Relaxed surfaces of Fe7Os (Im-3m)

Miller indices refer to the conventional cell with roughly a = 5.8 Å. A slab's termination, or an adsorbate's site, needn't be the most stable one. Unless it was free, the lattice is the bulk crystal's, which may come from another functional.

A (110) slab (21 Fe and 3 Os atoms, net moment 60 μB), relaxed in r2SCAN with the first 8 atoms held:
24
Lattice="5.0245 0 0 -1.6748 4.7371 0 0 0 24.6362" pbc="T T F"
Os 0 0 11.292
Fe 2.512 0 11.292
Fe -0.837 2.369 11.292
Fe 1.675 2.369 11.292
Fe 0.837 1.184 13.344
Fe 3.35 1.184 13.344
Fe 0 3.553 13.344
Fe 2.512 3.553 13.344
Fe 2.512 0 7.167
Fe -0.837 2.369 7.167
Os 1.675 2.369 7.244
Fe 0 0 7.269
Fe 0.849 1.201 9.249
Fe 3.369 1.17 9.235
Fe 2.5 3.536 9.249
Fe -0.02 3.567 9.235
Fe 0 0 15.378
Fe 2.512 0 15.379
Fe -0.837 2.369 15.379
Os 1.675 2.369 15.406
Fe 0.795 1.124 17.428
Fe 3.331 1.197 17.377
Fe 0.018 3.54 17.377
Fe 2.555 3.613 17.428

A (100) slab (28 Fe and 4 Os atoms, net moment 83.5 μB), relaxed in r2SCAN with the first 16 atoms held:
32
Lattice="5.8018 0 0 0 5.8018 0 0 0 24.5331" pbc="T T F"
Fe 0 0 10.091
Fe 2.901 0 10.091
Fe 0 2.901 10.091
Os 2.901 2.901 10.091
Fe 1.45 1.45 11.541
Fe 4.351 1.45 11.541
Fe 1.45 4.351 11.541
Fe 4.351 4.351 11.541
Os 0 0 12.992
Fe 2.901 0 12.992
Fe 0 2.901 12.992
Fe 2.901 2.901 12.992
Fe 1.45 1.45 14.442
Fe 4.351 1.45 14.442
Fe 1.45 4.351 14.442
Fe 4.351 4.351 14.442
Os 0 0 7.226
Fe 2.901 0 7.253
Fe 0 2.901 7.253
Fe 2.901 2.901 7.281
Fe 1.44 1.44 8.612
Fe 4.362 1.44 8.612
Fe 1.44 4.362 8.612
Fe 4.362 4.362 8.612
Fe 0 0 15.88
Fe 2.901 0 15.916
Fe 0 2.901 15.916
Os 2.901 2.901 15.939
Fe 1.397 1.397 17.266
Fe 4.405 1.397 17.266
Fe 1.397 4.405 17.266
Fe 4.405 4.405 17.266

A (211) slab (35 Fe and 5 Os atoms, net moment 102.2 μB), relaxed in r2SCAN with the first 16 atoms held:
40
Lattice="5.0245 0 0 0 8.2049 0 0 0 25.0385" pbc="T T F"
Fe 1.675 2.051 10.743
Fe 4.187 2.051 10.743
Fe 1.675 6.154 10.743
Fe 4.187 6.154 10.743
Fe 0 0 11.927
Fe 2.512 0 11.927
Os 0 4.102 11.927
Fe 2.512 4.102 11.927
Fe 0.837 2.051 13.111
Fe 3.35 2.051 13.111
Fe 0.837 6.154 13.111
Fe 3.35 6.154 13.111
Os 1.675 0 14.296
Fe 4.187 0 14.296
Fe 1.675 4.102 14.296
Fe 4.187 4.102 14.296
Fe 4.065 0 7.211
Fe 4.013 4.102 7.192
Fe 1.531 0 7.313
Os 1.518 4.102 7.279
Fe 0.019 2.049 8.332
Fe 2.532 2.07 8.327
Fe 2.532 6.135 8.327
Fe 0.019 6.156 8.332
Os 3.34 0 9.55
Fe 0.826 0 9.573
Fe 0.833 4.102 9.56
Fe 3.347 4.102 9.557
Fe 0.028 2.047 15.475
Fe 2.54 2.055 15.468
Fe 0.028 6.158 15.475
Fe 2.54 6.15 15.468
Fe 0.804 0 16.725
Fe 3.327 0 16.669
Fe 0.846 4.102 16.706
Os 3.372 4.102 16.725
Fe 1.896 2.052 17.743
Fe 1.896 6.153 17.743
Fe 4.426 2.006 17.774
Fe 4.426 6.199 17.774

A (310) slab (42 Fe and 6 Os atoms, net moment 124.2 μB), relaxed in r2SCAN with the first 16 atoms held:
48
Lattice="5.8018 0 0 -2.9009 9.1734 0 0 0 24.4707" pbc="T T F"
Fe 1.45 2.752 10.859
Fe 4.351 2.752 10.859
Fe 0 7.339 10.859
Os 2.901 7.339 10.859
Fe 0 0.917 11.777
Fe 2.901 0.917 11.777
Fe -1.45 5.504 11.777
Fe 1.45 5.504 11.777
Os 0 3.669 12.694
Fe 2.901 3.669 12.694
Fe -1.45 8.256 12.694
Fe 1.45 8.256 12.694
Fe 1.45 1.835 13.611
Fe 4.351 1.835 13.611
Fe 0 6.421 13.611
Fe 2.901 6.421 13.611
Os 0 5.612 7.238
Fe 1.397 0.915 7.259
Fe 4.405 0.914 7.258
Fe 2.901 5.623 7.319
Fe 0 8.236 8.042
Fe 1.427 3.707 8.052
Fe 4.375 3.708 8.053
Fe 2.901 8.232 8.101
Fe 0 1.836 9.009
Os 2.901 1.851 8.985
Fe -1.427 6.425 9.032
Fe 1.427 6.425 9.032
Fe 2.901 4.584 9.925
Fe -1.44 9.171 9.938
Fe 1.44 9.171 9.938
Fe 0 4.577 9.952
Fe 0 0.002 14.532
Os 2.9 0.01 14.546
Fe 1.461 4.592 14.544
Fe 4.34 4.592 14.545
Fe 0 2.757 15.437
Fe -1.45 7.316 15.44
Fe 1.45 7.317 15.44
Fe 2.901 2.721 15.455
Fe 1.407 0.913 16.415
Fe 4.394 0.913 16.415
Fe 0 5.508 16.422
Os 2.901 5.469 16.395
Fe 0 8.169 17.15
Fe 1.42 3.579 17.169
Fe 4.381 3.578 17.169
Fe 2.901 8.121 17.156

A (111) slab (49 Fe and 7 Os atoms, net moment 141.6 μB), relaxed in r2SCAN with the first 24 atoms held:
56
Lattice="8.2049 0 0 4.1025 7.1057 0 0 0 25.2664" pbc="T T F"
Os 4.102 2.369 10.54
Fe 8.205 2.369 10.54
Fe 6.154 5.921 10.54
Fe 10.256 5.921 10.54
Fe 0 0 11.377
Fe 4.102 0 11.377
Fe 2.051 3.553 11.377
Fe 6.154 3.553 11.377
Fe 2.051 1.184 12.214
Fe 6.154 1.184 12.214
Fe 4.102 4.737 12.214
Os 8.205 4.737 12.214
Fe 4.102 2.369 13.052
Fe 8.205 2.369 13.052
Fe 6.154 5.921 13.052
Fe 10.256 5.921 13.052
Os 0 0 13.889
Fe 4.102 0 13.889
Fe 2.051 3.553 13.889
Fe 6.154 3.553 13.889
Fe 2.051 1.184 14.727
Fe 6.154 1.184 14.727
Fe 4.102 4.737 14.727
Fe 8.205 4.737 14.727
Os 8.205 4.737 7.336
Fe 2.007 1.159 7.372
Fe 6.198 1.159 7.372
Fe 4.102 4.788 7.372
Fe 4.102 2.369 8.029
Fe 8.205 2.419 8.098
Fe 6.197 5.896 8.098
Fe 10.213 5.896 8.098
Os 0 0 8.739
Fe 4.102 0.022 8.794
Fe 2.07 3.542 8.794
Fe 6.135 3.542 8.794
Fe 2.044 1.18 9.717
Fe 6.161 1.18 9.717
Fe 4.102 4.745 9.717
Fe 8.205 4.737 9.727
Os 4.102 2.369 15.547
Fe 8.205 2.358 15.559
Fe 6.145 5.927 15.559
Fe 10.265 5.927 15.559
Fe 6.156 3.554 16.487
Fe 10.254 3.554 16.487
Fe 8.205 7.103 16.487
Fe 0 0 16.556
Fe 2.076 1.199 17.153
Fe 6.129 1.199 17.153
Fe 4.102 4.708 17.153
Os 8.205 4.737 17.202
Fe 8.205 2.312 17.923
Fe 6.105 5.95 17.923
Fe 10.305 5.95 17.923
Fe 4.102 2.369 17.984

A (321) slab (49 Fe and 7 Os atoms, net moment 142.8 μB), relaxed in r2SCAN with the first 20 atoms held:
56
Lattice="5.0245 0 0 -1.6748 12.5332 0 0 0 25.2341" pbc="T T F"
Fe 1.675 0.895 11.066
Fe 4.187 0.895 11.066
Fe 0.837 7.162 11.066
Os 3.35 7.162 11.066
Fe 1.675 4.924 11.842
Fe 4.187 4.924 11.842
Fe 0.837 11.19 11.842
Fe 3.35 11.19 11.842
Os 0 2.686 12.617
Fe 2.512 2.686 12.617
Fe -0.837 8.952 12.617
Fe 1.675 8.952 12.617
Fe 0.837 0.448 13.392
Fe 3.35 0.448 13.392
Fe 0 6.714 13.392
Fe 2.512 6.714 13.392
Fe 0.837 4.476 14.168
Fe 3.35 4.476 14.168
Os 0 10.743 14.168
Fe 2.512 10.743 14.168
Fe 2.452 12.164 7.247
Fe -0.088 12.086 7.34
Fe 4.014 3.625 7.956
Fe 0.829 9.821 8.007
Fe 3.362 9.917 8.018
Os 1.522 3.59 8.056
Fe 0.016 1.389 8.721
Fe 2.528 1.403 8.715
Fe -0.813 7.639 8.699
Fe 1.671 7.599 8.774
Fe 0.032 5.391 9.48
Fe 2.544 5.366 9.482
Fe -0.843 11.66 9.547
Os 1.669 11.661 9.515
Fe 0.833 3.143 10.297
Fe 3.346 3.146 10.294
Fe 0.004 9.401 10.297
Fe 2.517 9.402 10.292
Fe 1.672 2.249 14.945
Fe 4.189 2.232 14.942
Fe 0.853 8.504 14.927
Fe 3.369 8.499 14.936
Fe 2.553 0.001 15.691
Fe -1.629 12.516 15.699
Fe 4.15 6.249 15.766
Os 1.65 6.254 15.777
Fe 0.033 4.021 16.489
Fe 2.551 4.026 16.537
Fe -0.877 10.259 16.541
Fe 1.644 10.278 16.489
Os 3.396 1.748 17.228
Fe 0.197 8.065 17.171
Fe 2.726 8.108 17.207
Fe 0.887 1.764 17.26
Fe 0.17 12.069 17.909
Fe 2.709 12.052 17.94

A (411) slab (56 Fe and 8 Os atoms, net moment 164.9 μB), relaxed in r2SCAN with the first 24 atoms held:
64
Lattice="8.2049 0 0 -4.1025 8.7026 0 0 0 24.6362" pbc="T T F"
Fe 2.051 2.417 10.609
Fe 6.154 2.417 10.609
Fe 0 6.769 10.609
Os 4.102 6.769 10.609
Fe 2.051 0 11.292
Fe 6.154 0 11.292
Fe 0 4.351 11.292
Fe 4.102 4.351 11.292
Fe 0 1.934 11.976
Os 4.102 1.934 11.976
Fe -2.051 6.285 11.976
Fe 2.051 6.285 11.976
Fe 2.051 3.868 12.66
Fe 6.154 3.868 12.66
Fe 0 8.219 12.66
Fe 4.102 8.219 12.66
Fe 2.051 1.45 13.344
Fe 6.154 1.45 13.344
Os 0 5.802 13.344
Fe 4.102 5.802 13.344
Fe 0 3.384 14.027
Fe 4.102 3.384 14.027
Fe -2.051 7.736 14.027
Fe 2.051 7.736 14.027
Fe 0 1.46 7.243
Fe 4.102 1.565 7.296
Fe -2.036 6.072 7.262
Fe 2.036 6.072 7.262
Fe 2.133 3.469 7.927
Fe 6.072 3.469 7.927
Os 0 7.794 7.887
Fe 4.102 7.759 7.929
Fe 2.04 0.952 8.504
Fe 6.165 0.952 8.504
Fe 0 5.307 8.476
Fe 4.102 5.283 8.47
Os 0 2.902 9.206
Fe 4.102 2.89 9.269
Fe -2.03 7.267 9.265
Fe 2.03 7.267 9.265
Fe 0 0.485 9.927
Fe 4.102 0.474 9.919
Fe -2.047 4.843 9.911
Fe 2.047 4.843 9.911
Os 0 0.976 14.721
Fe 4.102 0.965 14.697
Fe -2.053 5.314 14.718
Fe 2.053 5.314 14.718
Fe 2.061 2.895 15.394
Fe 6.144 2.895 15.394
Fe 4.102 7.228 15.386
Fe 0 7.266 15.373
Fe 2.077 0.475 16.115
Fe 6.128 0.475 16.115
Os 4.102 4.811 16.14
Fe 0 4.859 16.099
Fe -2.055 6.726 16.732
Fe 2.055 6.726 16.732
Fe 4.102 2.311 16.779
Fe 0 2.441 16.751
Fe 4.102 8.598 17.291
Fe 2.014 4.226 17.36
Fe 6.19 4.226 17.36
Os 0 8.54 17.373
